Y3NiIn5 (P-62m)

The starting structure is a guess, made by putting other elements into another crystal's structure, and relaxing or resizing it with learned potentials.

How was it computed?
We optimised the atoms and lattice with plane-wave r2SCAN in our DFT code, keeping the symmetry. We then ran the hybrid HSE06 (our DFT code) on the result. For comparison we relaxed it with PBEsol (our DFT code) and the machine-learned potential PET-OMat-S.

Computing times, on virtual CPUs of a shared AMD EPYC server
Method | k-points | One run
r2SCAN (our DFT code) | 5×5×7 | 48 s on 1 CPU
r2SCAN (VASP) | 5×5×7 | not given
PBEsol (our DFT code) | 5×5×7 | 32 s on 1 CPU
r2SCAN (our DFT code, second run) | 5×5×7 | 34 s on 1 CPU
HSE06 (our DFT code) | 5×5×7 | 54 s on 6 CPUs
HSEsol (our DFT code) | 5×5×7 | 52 s on 6 CPUs
PET-OMat-S | n/a | under 1 s on 1 CPU
PBEsol+DMFT (w2dynamics) | 8×6×6 | not given
One run is the wall time to compute the 9-atom cell from scratch, at fixed geometry with those k-points, plus any analysis of its bands, orbitals and charges, which differs between methods. DMFT's k-points and times are for primitive cells, which can have fewer atoms, and one run covers its bands and all the iterations of its loop.

The properties listed below are for a state with no moment on Ni. HSE06 tends to make a metal's bands too wide and its moments too large, so a GGA is often nearer to measurement. The density of states is a broadened average over interpolated bands, and can be 20% or more from the value at the Fermi level itself.

What does the calculation predict?
Property | Method and value
Formation energy (eV/atom) | r2SCAN gives −0.614, PBEsol gives −0.549, PET-OMat-S gives −0.497
Volume per atom (Å³) | r2SCAN gives 23.47, PBEsol gives 22.73, PET-OMat-S gives 23.88
Bulk modulus (GPa) | PBEsol gives 77, PET-OMat-S gives 64
Density of states at E_F (states/eV per atom) | r2SCAN gives 0.32, HSE06 gives 0.25, PBEsol gives 0.36
Shear modulus (GPa) | PBEsol gives 48, PET-OMat-S gives 36
Debye temperature from elasticity (K) | PBEsol gives 300, PET-OMat-S gives 263
Highest phonon at Γ (cm⁻¹) | PBEsol gives 174, PET-OMat-S gives 166

It has no band gap in r2SCAN, and the states at the Fermi level are mainly Y d and In p. It has none in HSE06 or HSEsol either. Dynamical mean-field theory (PBEsol+DMFT in w2dynamics; U = 8.5 eV and J = 0.93 eV on Ni d) describes the paramagnet at 600 K. Such results depend on U and J. The paramagnet is a Fermi liquid. It has a mass enhancement of 1.0 and no large unscreened d moment.

What is known of its stability?
At 0 K, PBEsol finds no imaginary vibration at the zone centre.

Where are the atoms?
Hexagonal, P-62m (No. 189), with a = 7.434 Å, c = 4.412 Å
Ni 1a (0, 0, 0)
Y 3f (0, 0.6083, 0)
In 2d (1/3, 2/3, 1/2), 3g (0, 0.2356, 1/2)